Relaxed point defects in SrZnAsF (R-3m)

Each is one defect in a periodic cell, named by the atoms that it adds and removes. Nearby atoms may have rearranged, and its site needn't be the most stable one. Unless it was free, the lattice is the bulk crystal's, which may come from another functional.

F in place of one Zn atom (As14F15Sr14Zn13, charge -2, atomic moments summing to 0.6 μB), loosely relaxed in r2SCAN+rVV10:
56
Lattice="8.2962 7.1847 0 -2.074 10.777 0 0 4.7898 10.6461" pbc="T T T"
F 0.085 4.753 0.783
F 4.141 4.804 0.766
F 2.09 8.405 0.783
F 6.219 8.38 0.759
F 4.02 11.914 0.775
F 0.026 11.985 0.752
F 6.236 15.578 0.762
Sr 0.005 2.398 1.613
Sr 2.072 5.994 1.617
Sr -0.024 9.58 1.62
Sr 4.17 9.601 1.607
Sr 2.087 13.175 1.602
Sr 4.185 16.769 1.615
Sr 6.228 13.184 1.872
As 6.253 17.985 3.547
As 2.082 3.591 3.603
As 0.022 7.2 3.636
As 4.176 7.207 3.601
As 6.223 10.739 3.645
As 2.078 10.774 3.59
As 4.133 14.413 3.638
Zn 2.085 8.363 4.34
Zn 4.131 11.98 4.345
Zn 2.052 15.595 4.35
Zn 0.007 4.763 4.359
Zn -0.057 11.925 4.422
Zn 6.341 8.288 4.474
Zn 6.239 15.711 4.463
Zn 2.106 10.687 6.148
Zn -0.067 7.053 6.227
Zn 4.051 7.271 6.213
Zn 6.151 10.782 6.227
Zn 0.078 14.388 6.19
Zn 4.123 14.35 6.224
As 6.023 8.469 6.908
As 4.071 11.99 6.928
As 0.245 12.067 6.873
As 6.213 15.371 6.896
As 2.097 15.631 6.945
As 0.03 4.676 6.951
As 1.949 8.345 6.954
F 6.345 18.062 7.997
Sr 4.338 16.876 8.841
Sr 2.07 5.985 8.934
Sr -0.145 9.646 8.902
Sr 4.072 9.586 8.922
Sr 6.243 13.121 8.916
Sr 6.203 20.21 8.891
Sr 2.11 13.248 8.966
F -0.014 7.155 9.785
F 6.201 10.737 9.788
F 2.031 10.834 9.787
F -0.001 14.367 9.788
F 4.2 14.363 9.777
F 2.048 17.993 9.774
F 6.15 17.816 10.265

As in place of one F atom (As15F13Sr14Zn14, charge -2), relaxed in r2SCAN+rVV10:
56
Lattice="8.2962 7.1847 0 -2.074 10.777 0 0 4.7898 10.6461" pbc="T T T"
F 1.581 3.925 0.389
F 2.549 11.162 0.39
F 4.256 4.885 0.815
F 2.092 8.348 0.83
F 6.176 8.44 0.786
F -0.118 11.968 0.796
F 6.282 15.842 0.932
Sr -0.038 2.474 1.546
Sr 1.855 13.261 1.535
Sr 2.142 5.993 1.605
Sr 0.115 9.691 1.638
Sr 4.116 9.689 1.567
Sr 4.182 16.878 1.659
Sr 6.209 13.53 2.13
As 4.182 7.282 3.599
As 6.201 10.858 3.628
As 6.241 18.088 3.564
As 1.994 3.619 3.676
As 0.097 7.31 3.688
As 2.066 10.898 3.689
As 4.005 14.493 3.669
Zn 2.157 8.479 4.347
Zn 1.941 15.654 4.334
Zn -0.017 4.86 4.386
Zn 4.112 12.056 4.387
Zn 6.319 8.401 4.453
Zn -0.095 11.957 4.51
Zn 6.187 15.804 4.465
Zn 4.233 7.148 6.183
Zn 0.071 7.179 6.246
Zn 2.1 10.766 6.212
Zn 6.223 10.783 6.213
Zn -0.083 14.295 6.206
Zn 4.12 14.37 6.23
As 2.19 8.328 6.91
As 1.984 15.508 6.898
As 6.231 15.483 6.892
As -0.014 4.764 6.992
As 0.019 11.915 7.042
As 4.144 11.969 6.966
As 4.175 19.13 6.993
Zn 6.238 17.855 7.321
Sr 2.083 5.981 9.006
Sr 0.381 9.395 8.997
Sr 4.199 9.638 8.989
Sr 2.035 13.203 8.994
Sr 6.201 13.214 8.952
Sr 3.785 16.59 8.993
Sr 6.234 20.406 9.128
F -0.024 7.018 9.718
F 4.134 14.211 9.74
F 1.942 18.124 9.716
F 2.236 10.923 9.769
F 6.233 10.852 9.822
F 0.016 14.402 9.812
As 6.22 17.515 10.119

As in place of one Sr atom (As15F14Sr13Zn14, charge +1), relaxed in r2SCAN+rVV10:
56
Lattice="8.2962 7.1847 0 -2.074 10.777 0 0 4.7898 10.6461" pbc="T T T"
F 0.339 4.579 0.748
F 3.799 11.78 0.731
F 6.224 15.971 0.738
F 4.148 4.792 0.806
F 2.076 8.376 0.811
F 6.222 8.371 0.803
F 0.009 11.968 0.8
Sr 0.004 2.378 1.593
Sr 2.063 5.979 1.605
Sr 0.003 9.576 1.599
Sr 4.15 9.586 1.592
Sr 2.072 13.177 1.592
Sr 4.151 16.762 1.6
As 6.224 13.199 2.555
As 2.103 3.553 3.637
As -0.122 7.114 3.626
As 4.137 7.185 3.607
As 2.025 10.77 3.633
As 6.231 10.861 3.603
As 4.241 14.307 3.618
As 6.22 17.999 3.646
Zn 0.094 4.684 4.48
Zn 6.208 8.184 4.476
Zn 2.287 8.514 4.505
Zn 4.054 11.882 4.458
Zn -0.023 11.963 4.462
Zn 1.857 15.679 4.504
Zn 6.201 15.687 4.499
Zn -0.049 7.163 6.214
Zn 6.231 10.825 6.202
Zn 4.198 14.372 6.212
Zn 4.148 7.21 6.32
Zn 2.037 10.812 6.268
Zn 0.02 14.347 6.273
Zn 6.24 17.987 6.28
As 2.022 8.37 6.943
As 2.115 15.56 6.948
As 4.143 19.196 6.941
As 0.014 4.772 6.987
As -0.006 11.978 7.011
As 4.14 11.975 6.956
As 6.222 15.575 7.003
Sr 2.072 5.981 8.974
Sr 4.117 9.594 8.965
Sr 6.224 13.147 8.968
Sr 2.089 13.18 8.977
Sr 4.178 16.792 9.032
Sr 6.219 20.326 9.037
Sr -0.044 9.602 9.052
F 6.206 17.97 9.662
F -0.016 7.119 9.766
F 2.103 10.822 9.78
F 6.147 10.772 9.769
F 4.172 14.323 9.766
F 0.067 14.389 9.774
F 2.024 18.019 9.759

As in place of one Sr atom (As15F14Sr13Zn14, charge -1), loosely relaxed in r2SCAN+rVV10:
56
Lattice="8.2962 7.1847 0 -2.074 10.777 0 0 4.7898 10.6461" pbc="T T T"
F 6.213 17.439 0.274
F 0.465 4.449 0.724
F 3.731 11.73 0.698
F 4.144 4.756 0.831
F 2.088 8.337 0.837
F 6.13 8.382 0.842
F 0.068 11.986 0.839
Sr -0.015 2.265 1.608
Sr 2.085 5.942 1.638
Sr -0.084 9.601 1.643
Sr 4.132 9.587 1.649
Sr 2.076 13.163 1.621
Sr 4.219 16.793 1.641
As 6.206 14.136 2.14
As -0.047 7.067 3.631
As 6.239 10.755 3.605
As 4.178 14.282 3.645
As 2.12 3.537 3.675
As 4.123 7.193 3.656
As 2.033 10.78 3.666
As 6.198 17.979 3.768
Zn 0.004 4.662 4.377
Zn 2.081 8.431 4.393
Zn 6.193 8.426 4.445
Zn 4.177 11.867 4.374
Zn 2.022 15.627 4.41
Zn -0.01 11.952 4.482
Zn 6.209 15.647 4.494
Zn 6.236 10.695 6.198
Zn -0.044 7.079 6.271
Zn 4.179 7.165 6.266
Zn 2.046 10.75 6.263
Zn 0.02 14.318 6.259
Zn 4.203 14.298 6.285
Zn 6.221 17.969 6.322
As 2.025 8.292 6.937
As 0.002 4.689 6.985
As 4.163 11.89 6.962
As 2.111 15.511 6.955
As 6.234 15.502 7.02
As -0.006 11.943 7.064
As 4.146 19.116 7.059
Sr 2.017 5.866 9.033
Sr 4.073 9.504 8.971
Sr 6.265 13.012 9.035
Sr 2.142 13.119 8.99
Sr 4.172 16.729 9.026
Sr -0.034 9.547 9.056
Sr 6.218 20.353 9.164
F 6.217 17.948 9.688
F -0.041 7.1 9.763
F 6.052 10.634 9.819
F 2.102 10.784 9.799
F 0.158 14.256 9.813
F 4.205 14.26 9.784
F 1.975 17.954 9.772

As in place of one Sr atom (As15F14Sr13Zn14, charge -3), relaxed in r2SCAN+rVV10:
56
Lattice="8.2962 7.1847 0 -2.074 10.777 0 0 4.7898 10.6461" pbc="T T T"
F 2.635 11.074 0.346
F 6.259 17.308 0.391
F 0.527 4.425 0.714
F 4.044 4.86 0.869
F 2.127 8.305 0.88
F 6.171 8.436 0.86
F -0.001 12.011 0.872
As 5.164 13.773 1.271
Sr 2.079 13.155 1.601
Sr 4.178 16.774 1.616
Sr -0.014 2.284 1.664
Sr 2.029 5.978 1.71
Sr 0.039 9.627 1.657
Sr 4.124 9.646 1.662
As 4.24 14.299 3.582
As 2.085 3.55 3.697
As -0.006 7.169 3.677
As 4.168 7.195 3.684
As 2.085 10.765 3.745
As 6.246 10.761 3.668
As 6.234 17.926 3.772
Zn 2.106 15.535 4.309
Zn -0.015 4.777 4.364
Zn 2.04 8.322 4.441
Zn 4.196 11.937 4.388
Zn 6.243 15.501 4.427
Zn 6.237 8.399 4.45
Zn 0.013 11.942 4.486
Zn 6.312 10.711 6.242
Zn 0.076 7.141 6.253
Zn 4.24 7.205 6.272
Zn 2.107 10.766 6.297
Zn 0.078 14.344 6.263
Zn 6.281 17.964 6.325
Zn 4.282 14.34 6.433
As 2.191 15.547 6.93
As 0.078 4.717 7.017
As 2.136 8.332 7.044
As 4.228 11.935 6.986
As 6.296 15.544 7.043
As 0.056 11.978 7.087
As 4.209 19.13 7.102
Sr 0.087 9.536 9.037
Sr 4.14 9.572 9.038
Sr 6.345 13.105 9.017
Sr 2.201 13.203 9.045
Sr 0.037 16.642 9.066
Sr 4.156 16.814 9.253
Sr 6.197 20.323 9.265
F 6.354 17.87 9.512
F 0.04 7.084 9.801
F 6.043 10.837 9.805
F 2.126 10.862 9.823
F 0.17 14.245 9.828
F 4.337 14.278 9.807
F 1.921 18.066 9.767

As in place of one Sr atom (As15F14Sr13Zn14, charge -5), loosely relaxed in r2SCAN+rVV10:
56
Lattice="8.2962 7.1847 0 -2.074 10.777 0 0 4.7898 10.6461" pbc="T T T"
F 2.102 10.859 0.213
F 0.716 4.415 0.702
F 6.326 16.447 0.745
F 4.159 4.863 0.884
F 2.136 8.263 0.895
F 6.219 8.331 0.884
F -0.163 12.079 0.936
As 5.151 12.59 1.073
Sr 0.217 9.719 1.643
Sr 4.153 9.697 1.571
Sr 2.129 13.134 1.561
Sr -0.118 2.461 1.732
Sr 2.122 5.995 1.747
Sr 4.206 16.698 1.743
Zn 4.468 12.187 3.375
As 2.128 3.616 3.712
As 0.022 7.214 3.657
As 4.193 7.265 3.716
As 2.225 10.876 3.755
As 6.309 17.996 3.751
As 6.311 10.72 3.897
As 4.111 14.525 3.874
Zn 0.03 4.813 4.387
Zn 2.072 8.435 4.407
Zn 0.107 11.998 4.441
Zn 6.264 15.565 4.376
Zn 6.288 8.365 4.541
Zn 2.049 15.646 4.501
Zn 0.05 7.188 6.253
Zn 4.182 7.227 6.323
Zn 6.188 10.797 6.339
Zn 2.218 10.863 6.252
Zn 4.16 14.331 6.309
Zn 0.031 14.382 6.294
Zn 6.292 17.979 6.327
As 2.105 8.397 7.033
As 0.08 11.99 7.011
As 6.269 15.557 7.028
As 0.046 4.78 7.065
As 2.072 15.6 7.073
As 4.174 19.143 7.133
As 4.181 12.001 7.156
Sr 4.154 9.647 9.044
Sr 6.272 13.155 9.028
Sr 4.158 16.721 9.036
Sr 0.069 9.524 9.074
Sr 2.118 13.249 9.075
Sr 0.063 16.691 9.138
Sr 6.2 20.341 9.153
F 6.529 18.064 9.301
F 4.237 14.24 9.798
F 0.025 14.273 9.794
F 1.865 18.154 9.81
F -0.003 7.077 9.852
F 6.169 10.807 9.888
F 2.124 10.876 9.859

As in place of one Sr atom (As15F14Sr13Zn14, charge -2, atomic moments summing to 0.5 μB), relaxed in r2SCAN+rVV10:
56
Lattice="8.2962 7.1847 0 -2.074 10.777 0 0 4.7898 10.6461" pbc="T T T"
F 6.222 17.558 0.279
F 3.488 11.546 0.626
F 0.484 4.426 0.729
F 2.073 8.336 0.844
F 6.139 8.438 0.841
F 4.108 4.804 0.853
F 0.116 11.979 0.859
Sr 0.012 2.231 1.613
Sr 2.122 13.191 1.64
Sr 4.159 16.849 1.633
Sr 2.039 5.961 1.681
Sr 4.114 9.547 1.677
Sr -0.106 9.581 1.664
As 5.638 14.073 1.696
As -0.056 7.124 3.644
As 6.223 10.748 3.618
As 2.077 3.535 3.68
As 4.12 7.187 3.693
As 2.021 10.743 3.693
As 4.172 14.304 3.69
As 6.182 17.933 3.78
Zn -0.035 4.731 4.34
Zn 1.999 8.338 4.412
Zn 4.154 11.872 4.376
Zn 6.241 15.542 4.448
Zn 2.03 15.59 4.367
Zn 6.192 8.411 4.45
Zn -0.025 11.931 4.471
Zn 6.285 10.704 6.202
Zn 0.04 7.097 6.252
Zn 4.199 7.178 6.282
Zn 2.08 10.745 6.263
Zn 0.053 14.317 6.252
Zn 6.244 17.942 6.328
Zn 4.28 14.318 6.372
As 2.161 15.516 6.944
As 0.052 4.698 6.987
As 2.088 8.311 7.01
As 4.205 11.902 6.967
As 0.02 11.946 7.062
As 6.299 15.512 7.057
As 4.18 19.124 7.077
Sr 4.104 9.527 8.998
Sr 6.316 13.049 9.03
Sr 2.153 13.128 8.993
Sr 2.056 5.866 9.052
Sr 0.038 9.538 9.052
Sr 4.219 16.748 9.064
Sr 6.198 20.364 9.208
F 6.312 17.929 9.615
F 0.017 7.102 9.775
F 6.047 10.723 9.813
F 2.122 10.811 9.824
F 0.146 14.237 9.83
F 4.227 14.218 9.781
F 1.986 17.993 9.78

As in place of one Sr atom (As15F14Sr13Zn14, charge -4, atomic moments summing to 0.5 μB), loosely relaxed in r2SCAN+rVV10:
56
Lattice="8.2962 7.1847 0 -2.074 10.777 0 0 4.7898 10.6461" pbc="T T T"
F 2.602 11.051 0.35
F 6.279 17.318 0.382
F 0.553 4.409 0.719
F 4.049 4.872 0.88
F 2.152 8.295 0.893
F 6.177 8.422 0.874
F 0.003 12.019 0.917
As 5.121 13.778 0.97
Sr 2.136 13.168 1.612
Sr 4.218 16.705 1.615
Sr -0.015 2.279 1.683
Sr 2.047 5.969 1.718
Sr 0.055 9.625 1.66
Sr 4.138 9.655 1.667
As 2.103 3.564 3.725
As 0.001 7.164 3.658
As 4.18 7.181 3.701
As 6.248 10.774 3.664
As 4.181 14.345 3.723
As 2.098 10.764 3.755
As 6.25 17.921 3.769
Zn -0.009 4.774 4.372
Zn 2.047 8.318 4.442
Zn 6.247 8.402 4.445
Zn 4.2 11.97 4.389
Zn 2.129 15.526 4.448
Zn 6.24 15.487 4.416
Zn 0.02 11.949 4.487
Zn 0.051 7.155 6.246
Zn 6.285 10.736 6.246
Zn 4.222 7.192 6.29
Zn 2.126 10.768 6.31
Zn 0.076 14.369 6.292
Zn 4.189 14.388 6.294
Zn 6.291 17.95 6.335
As 0.059 4.733 7.023
As 2.129 8.33 7.04
As 4.212 11.953 7.009
As 6.276 15.535 7.031
As 0.075 11.985 7.066
As 2.125 15.582 7.078
As 4.201 19.141 7.061
Sr 0.121 9.513 9.028
Sr 6.322 13.121 9.011
Sr 4.18 9.555 9.052
Sr 2.215 13.202 9.052
Sr 0.006 16.625 9.118
Sr 4.16 16.805 9.216
Sr 6.204 20.297 9.227
F 6.421 17.84 9.272
F 0.023 7.082 9.821
F 2.142 10.849 9.832
F 6.047 10.864 9.802
F 4.338 14.276 9.831
F 1.847 18.075 9.793
F 0.166 14.202 9.85

As in place of one Zn atom (As15F14Sr14Zn13, charge +3), loosely relaxed in r2SCAN+rVV10:
56
Lattice="8.2962 7.1847 0 -2.074 10.777 0 0 4.7898 10.6461" pbc="T T T"
F -0.005 4.784 0.818
F 4.145 4.784 0.834
F 2.083 8.385 0.832
F 4.149 11.968 0.812
F 6.277 8.333 0.885
F -0.05 11.941 0.861
F 6.217 15.628 0.868
Sr 2.066 5.986 1.646
Sr 2.065 13.158 1.641
Sr 6.213 13.174 1.614
Sr -0.001 2.426 1.674
Sr 0.03 9.556 1.672
Sr 4.155 9.578 1.656
Sr 4.104 16.731 1.688
As 2.066 3.613 3.645
As 0.001 7.152 3.643
As 2.083 10.754 3.646
As 6.209 10.807 3.639
As 4.114 14.337 3.644
As 4.102 7.167 3.657
As 6.199 17.954 3.891
Zn 6.068 8.449 4.296
Zn 0.121 12.041 4.288
Zn 6.202 15.397 4.306
Zn -0.018 4.773 4.382
Zn 2.043 8.364 4.386
Zn 4.129 11.956 4.381
Zn 2.066 15.542 4.384
Zn 4.135 7.096 6.193
Zn 0.117 7.224 6.189
Zn 2.158 10.727 6.183
Zn 6.261 10.879 6.183
Zn 4.115 14.368 6.186
Zn -0.061 14.491 6.185
As 6.233 17.988 6.293
As -0.036 11.974 6.938
As 6.251 15.578 6.948
As 4.184 19.157 6.942
As -0.033 4.854 7.008
As 2.146 8.382 7
As 4.162 11.971 6.999
As 2.058 15.504 7.004
Sr 2.068 5.983 9.021
Sr 0.043 9.553 9.025
Sr 4.137 9.585 9.039
Sr 2.097 13.17 9.039
Sr 4.112 16.738 9.025
Sr 6.225 13.143 9.068
Sr 6.222 20.421 9.054
F -0.018 7.192 9.839
F 2.07 10.779 9.817
F 6.206 10.766 9.846
F 0.009 14.348 9.835
F 4.17 14.354 9.829
F 2.069 17.96 9.82
F 6.22 17.985 9.757

Sr in place of one F atom (As14F13Sr15Zn14, charge +1), loosely relaxed in r2SCAN+rVV10:
56
Lattice="8.2962 7.1847 0 -2.074 10.777 0 0 4.7898 10.6461" pbc="T T T"
F 5.168 14.788 0.308
F 7.224 11.534 0.361
F 4.364 12.051 0.598
F 0.073 12.033 0.841
F 4.213 4.808 0.878
F 6.23 8.398 0.851
F 2.225 8.468 0.898
Sr -0.023 2.362 1.629
Sr 2.159 6.145 1.724
Sr 0.198 9.633 1.683
Sr 4.272 9.652 1.695
Sr 2.152 13.233 1.667
Sr 4.14 16.737 1.656
Sr 6.265 13.213 1.989
As 2.058 3.622 3.551
As 6.28 17.943 3.592
As 4.243 7.23 3.689
As 2.145 10.855 3.674
As 0.067 7.287 3.765
As 6.279 10.768 3.79
As 4.173 14.411 3.782
Zn 2.037 15.575 4.335
Zn 0.051 4.841 4.392
Zn 6.326 8.363 4.446
Zn 2.188 8.454 4.393
Zn 0.018 11.988 4.389
Zn 4.188 11.986 4.504
Zn 6.243 15.605 4.477
Zn 4.249 7.125 6.248
Zn -0.144 14.329 6.171
Zn 6.247 17.948 6.157
Zn 0.04 7.319 6.285
Zn 2.105 10.831 6.264
Zn 6.202 10.785 6.33
Zn 4.147 14.36 6.308
As -0.036 4.913 6.938
As 2.23 8.394 6.937
As 1.926 15.436 6.854
As -0.064 11.929 6.989
As 4.136 11.983 7.086
As 4.26 19.089 7.121
As 6.211 15.671 7.155
Sr 2.091 6.049 8.931
Sr 3.587 16.375 8.904
Sr 0.479 9.416 8.984
Sr 6.2 13.289 9.022
Sr 6.316 20.842 8.979
Sr 4.354 9.577 9.052
Sr 1.909 13.001 9.102
Sr 6.102 17.882 9.499
F 0.115 7.094 9.81
F 6.274 10.995 9.834
F 2.03 17.969 9.85
F 2.324 10.648 9.927
F 4.059 14.252 9.877
F 0.101 14.599 9.874

Sr in place of one F atom (As14F13Sr15Zn14, charge +3), loosely relaxed in r2SCAN+rVV10:
56
Lattice="8.2962 7.1847 0 -2.074 10.777 0 0 4.7898 10.6461" pbc="T T T"
F -0.479 5.075 0.418
F 4.602 12.258 0.427
F 6.203 15.01 0.418
F -0.008 11.971 0.845
F 4.191 4.786 0.863
F 2.07 8.355 0.865
F 6.208 8.391 0.859
Sr -0.039 2.333 1.687
Sr 2.094 6.021 1.714
Sr 4.171 9.543 1.721
Sr 0.074 9.604 1.689
Sr 2.05 13.214 1.694
Sr 4.136 16.74 1.699
Sr 6.206 13.157 2.13
As 2.02 3.564 3.618
As 0.028 7.244 3.712
As 4.188 7.17 3.67
As 2.089 10.811 3.679
As 6.237 17.93 3.668
As 6.215 10.71 3.776
As 4.116 14.395 3.779
Zn 2.136 8.4 4.343
Zn 1.987 15.539 4.341
Zn -0.001 4.802 4.357
Zn -0.005 11.945 4.395
Zn 6.257 8.322 4.454
Zn 4.13 11.959 4.498
Zn 6.208 15.576 4.48
Zn 4.266 7.095 6.21
Zn 0.033 7.339 6.234
Zn -0.147 14.332 6.182
Zn 6.237 17.962 6.199
Zn 2.106 10.802 6.265
Zn 6.185 10.793 6.314
Zn 4.141 14.354 6.314
As -0.059 4.97 6.879
As 2.264 8.34 6.877
As 1.924 15.438 6.873
As -0.064 11.927 7.104
As 4.134 11.975 7.072
As 4.232 19.107 7.15
As 6.213 15.656 7.166
Sr 0.498 9.308 8.839
Sr 6.226 20.914 8.832
Sr 3.637 16.462 8.854
Sr 2.061 5.995 8.972
Sr 4.261 9.58 9.038
Sr 2.014 13.071 9.037
Sr 6.158 13.257 9.037
Sr 6.207 17.957 9.485
F 0.054 7.145 9.869
F 2.164 10.697 9.903
F 6.257 10.895 9.888
F 4.022 14.326 9.908
F 0.008 14.443 9.868
F 1.989 17.931 9.873

Sr in place of one F atom (As14F13Sr15Zn14, charge -1, atomic moments summing to 0.5 μB), relaxed in r2SCAN+rVV10:
56
Lattice="8.2962 7.1847 0 -2.074 10.777 0 0 4.7898 10.6461" pbc="T T T"
F 1.763 3.802 0.488
F 2.371 11.051 0.491
F -0.212 11.909 0.823
F 4.268 4.875 0.861
F 2.124 8.282 0.872
F 6.188 8.412 0.852
F 6.274 15.856 0.863
Sr -0.059 2.498 1.576
Sr 2.129 5.967 1.641
Sr 0.191 9.645 1.594
Sr 4.111 9.632 1.627
Sr 1.787 13.264 1.565
Sr 4.153 16.828 1.665
Sr 6.224 13.419 1.815
As 6.247 18.026 3.546
As 4.174 7.241 3.673
As 0.031 7.282 3.689
As 6.194 10.844 3.666
As 2.075 10.868 3.739
As 4.09 14.427 3.666
As 2.007 3.629 3.755
Zn -0.05 4.87 4.362
Zn 2.121 8.449 4.387
Zn 6.252 8.435 4.372
Zn -0.014 11.996 4.418
Zn 4.139 12.034 4.43
Zn 2.018 15.6 4.383
Zn 6.195 15.627 4.367
Zn 6.242 17.999 5.97
Zn 0.055 7.292 6.243
Zn 6.208 10.799 6.231
Zn 4.248 7.15 6.253
Zn 2.095 10.82 6.267
Zn -0.091 14.348 6.263
Zn 4.148 14.376 6.255
As 2.212 8.373 6.934
As 2.01 15.499 6.938
As -0.049 4.893 6.954
As 4.154 11.995 7.014
As 6.23 15.638 6.966
As 4.246 19.129 7.027
As -0.064 11.915 7.05
Sr 6.235 17.81 8.941
Sr 2.056 6.005 8.982
Sr 4.35 9.597 9.023
Sr 1.961 13.083 9.029
Sr 6.152 13.348 9.008
Sr 6.214 20.828 9.058
Sr 0.635 9.332 9.173
Sr 3.577 16.47 9.192
F -0.001 7.025 9.748
F 2.406 10.848 9.806
F 6.219 11.006 9.838
F 4.019 14.145 9.806
F 0.05 14.481 9.78
F 1.873 18.09 9.753

Sr in place of one F atom (As14F13Sr15Zn14, charge -3), loosely relaxed in r2SCAN+rVV10:
56
Lattice="8.2962 7.1847 0 -2.074 10.777 0 0 4.7898 10.6461" pbc="T T T"
F 1.703 3.794 0.454
F 2.387 11.001 0.471
F 6.272 17.385 0.481
F 4.193 4.89 0.883
F 2.161 8.272 0.882
F 6.118 8.376 0.876
F -0.042 11.978 0.859
Sr -0.032 2.328 1.53
Sr 0.166 9.643 1.515
Sr 1.934 13.26 1.546
Sr 2.056 5.953 1.604
Sr 4.13 9.633 1.609
Sr 4.189 16.751 1.574
Sr 6.212 13.181 1.902
As 4.158 7.179 3.646
As 6.228 17.958 3.609
As 2.022 3.573 3.722
As 0.02 7.255 3.703
As 6.227 10.73 3.72
As 2.069 10.826 3.739
As 4.113 14.389 3.71
Zn -0.02 4.822 4.386
Zn 6.226 8.332 4.417
Zn 2.121 8.407 4.387
Zn -0.032 11.949 4.434
Zn 4.159 11.973 4.445
Zn 2.015 15.557 4.385
Zn 6.198 15.581 4.403
Zn 6.224 17.978 6.036
Zn 4.239 7.13 6.249
Zn 0.038 7.295 6.252
Zn 2.093 10.812 6.28
Zn 6.219 10.762 6.271
Zn -0.081 14.329 6.256
Zn 4.173 14.381 6.265
As -0.043 4.885 6.943
As 2.202 8.364 6.948
As 2.012 15.483 6.944
As 4.163 11.982 7.009
As 6.23 15.65 7.028
As -0.073 11.908 7.058
As 4.224 19.096 7.056
Sr 2.06 5.989 9.001
Sr 4.335 9.539 9.049
Sr 1.962 13.041 9.035
Sr 6.156 13.362 9.045
Sr 6.216 17.914 9.088
Sr 6.2 20.899 9.149
Sr 0.534 9.339 9.165
Sr 3.637 16.468 9.19
F 0.023 6.983 9.724
F 0.169 14.498 9.701
F 1.858 18.044 9.735
F 2.397 10.808 9.776
F 6.06 11.045 9.758
F 4.004 14.105 9.786

Sr in place of one F atom (As14F13Sr15Zn14, charge +2, atomic moments summing to 0.3 μB), loosely relaxed in r2SCAN+rVV10:
56
Lattice="8.2962 7.1847 0 -2.074 10.777 0 0 4.7898 10.6461" pbc="T T T"
F -0.832 4.559 0.424
F 5.613 14.953 0.419
F 4.462 12.131 0.539
F 6.227 8.406 0.844
F 0.044 12.017 0.839
F 4.23 4.797 0.863
F 2.159 8.424 0.888
Sr -0.028 2.378 1.635
Sr 2.18 6.096 1.738
Sr 4.236 9.617 1.695
Sr 0.158 9.654 1.708
Sr 2.116 13.225 1.673
Sr 4.163 16.74 1.658
Sr 6.23 13.168 2.082
As 2.059 3.605 3.573
As 6.269 17.954 3.623
As 4.244 7.215 3.683
As 0.062 7.274 3.719
As 2.139 10.846 3.669
As 6.262 10.741 3.798
As 4.151 14.413 3.788
Zn 2.028 15.57 4.342
Zn 0.044 4.829 4.371
Zn 2.183 8.436 4.36
Zn 0.018 11.977 4.392
Zn 6.311 8.351 4.458
Zn 4.176 11.982 4.506
Zn 6.231 15.607 4.464
Zn 4.25 7.108 6.235
Zn -0.147 14.327 6.156
Zn 6.228 17.956 6.182
Zn 0.017 7.32 6.263
Zn 2.102 10.811 6.258
Zn 6.18 10.783 6.331
Zn 4.136 14.354 6.312
As -0.052 4.931 6.904
As 2.229 8.36 6.898
As 1.916 15.433 6.872
As -0.066 11.926 7.012
As 4.121 11.976 7.082
As 4.236 19.091 7.147
As 6.201 15.661 7.152
Sr 0.475 9.368 8.902
Sr 3.608 16.411 8.872
Sr 6.275 20.865 8.888
Sr 2.075 6.017 8.953
Sr 4.291 9.578 9.039
Sr 6.174 13.262 9.02
Sr 1.938 13.023 9.076
Sr 6.155 17.919 9.525
F 0.083 7.102 9.811
F 6.255 10.946 9.837
F 2.232 10.65 9.939
F 4.031 14.281 9.88
F 0.022 14.521 9.897
F 2.011 17.952 9.853

Sr in place of one F atom (As14F13Sr15Zn14, charge -2, atomic moments summing to 0.3 μB), loosely relaxed in r2SCAN+rVV10:
56
Lattice="8.2962 7.1847 0 -2.074 10.777 0 0 4.7898 10.6461" pbc="T T T"
F 2.281 10.992 0.435
F 1.794 3.779 0.461
F -0.225 11.906 0.83
F 4.254 4.881 0.869
F 2.151 8.281 0.883
F 6.188 8.424 0.862
F 6.288 15.924 0.894
Sr 1.846 13.243 1.537
Sr -0.051 2.522 1.57
Sr 2.106 5.959 1.625
Sr 0.203 9.643 1.59
Sr 4.116 9.696 1.608
Sr 4.147 16.821 1.659
Sr 6.204 13.428 1.81
As 6.249 18.028 3.542
As 4.168 7.244 3.648
As 2.018 3.624 3.739
As 0.031 7.285 3.702
As 6.204 10.84 3.688
As 2.079 10.871 3.738
As 4.087 14.437 3.689
Zn -0.036 4.869 4.361
Zn 2.123 8.45 4.385
Zn 6.252 8.421 4.371
Zn -0.018 11.996 4.425
Zn 4.151 12.038 4.428
Zn 2.014 15.606 4.384
Zn 6.191 15.632 4.379
Zn 6.244 17.993 5.977
Zn 4.245 7.142 6.227
Zn 6.21 10.793 6.247
Zn 0.049 7.289 6.253
Zn 2.097 10.819 6.27
Zn -0.091 14.346 6.255
Zn 4.142 14.38 6.257
As 2.216 8.371 6.934
As 1.997 15.494 6.944
As -0.051 4.882 6.965
As -0.064 11.913 7.047
As 4.152 11.992 7.019
As 6.222 15.636 6.961
As 4.24 19.106 7.001
Sr 2.049 5.995 8.987
Sr 4.386 9.581 9.041
Sr 1.95 13.083 9.042
Sr 6.156 13.372 9.016
Sr 6.239 17.788 8.99
Sr 6.203 20.797 9.089
Sr 0.64 9.342 9.175
Sr 3.575 16.482 9.199
F 0.007 7.023 9.748
F 1.847 18.081 9.727
F 2.442 10.846 9.793
F 6.217 11.043 9.841
F 4.014 14.145 9.797
F 0.038 14.484 9.774
